Relaxed point defects in Sc8C3N (R-3m)

Each is one defect in a periodic cell, named by the atoms that it adds and removes. Nearby atoms may have rearranged, and its site needn't be the most stable one. Unless it was free, the lattice is the bulk crystal's, which may come from another functional.

One interstitial Cl atom (C18ClN6Sc48), relaxed in r2SCAN with the lattice free:
73
Lattice="-3.3072 -1.9094 10.9663 -13.2326 -7.6399 10.9646 3.3125 -9.5516 21.9333" pbc="T T T"
Sc -1.707 -0.989 1.588
N -3.322 -1.921 2.763
Sc -8.272 -4.779 6.987
Sc -3.306 -1.912 6.955
C -4.972 -2.874 8.196
C -1.641 -2.874 8.196
Sc -3.307 -3.887 9.371
Sc -6.618 -3.824 9.46
Sc 0.004 -3.824 9.46
Cl -3.306 -1.912 10.963
Sc -9.92 -5.73 12.464
Sc -6.615 -5.729 12.482
Sc -3.305 -5.735 12.465
Sc 0.005 -5.73 12.484
C -11.566 -6.681 13.728
C -8.266 -6.69 13.705
C -4.962 -6.689 13.705
C -3.306 -3.835 13.73
Sc -8.267 -4.776 14.937
Sc -13.232 -7.642 14.969
Sc -9.914 -7.644 14.954
Sc -6.615 -7.644 14.957
Sc -4.967 -4.787 14.953
Sc -1.646 -4.787 14.955
Sc -13.219 -9.551 17.936
Sc -9.921 -9.553 17.933
Sc -8.271 -6.696 17.936
Sc -4.954 -6.697 17.936
Sc -6.614 -9.549 17.951
Sc -1.646 -6.691 17.952
C -11.574 -10.506 19.185
N -6.613 -7.66 19.158
N -13.216 -7.633 19.161
C -9.921 -7.645 19.185
C -3.305 -7.645 19.186
N -0.011 -7.635 19.159
Sc -14.831 -8.566 20.336
Sc 1.603 -8.567 20.338
Sc -11.579 -8.595 20.408
Sc -8.265 -8.597 20.407
Sc -4.963 -8.598 20.408
Sc -1.648 -8.596 20.408
Sc -11.577 -10.51 23.449
Sc -8.263 -10.508 23.449
Sc -4.961 -10.509 23.449
Sc -1.646 -10.511 23.449
Sc -14.829 -10.539 23.519
N -13.215 -11.471 24.698
C -9.92 -11.461 24.671
C -3.304 -11.461 24.672
N -6.612 -11.446 24.699
C -4.956 -8.598 24.672
C -1.652 -8.6 24.672
Sc -11.579 -12.415 25.905
Sc -8.272 -12.409 25.921
Sc -4.955 -12.411 25.921
Sc -6.612 -9.558 25.906
Sc -3.305 -9.554 25.924
Sc -0.006 -9.555 25.921
Sc -11.58 -14.319 28.902
Sc -8.259 -14.319 28.903
Sc -6.611 -11.462 28.9
Sc -3.312 -11.462 28.903
C -9.919 -15.271 30.127
C -11.576 -12.417 30.151
C -8.263 -12.417 30.152
C -4.959 -12.416 30.152
Sc -13.231 -13.376 31.373
Sc -9.92 -13.372 31.391
Sc -6.611 -13.378 31.375
Sc -13.229 -15.282 34.397
Sc -9.919 -15.219 34.486
C -11.584 -16.233 35.661
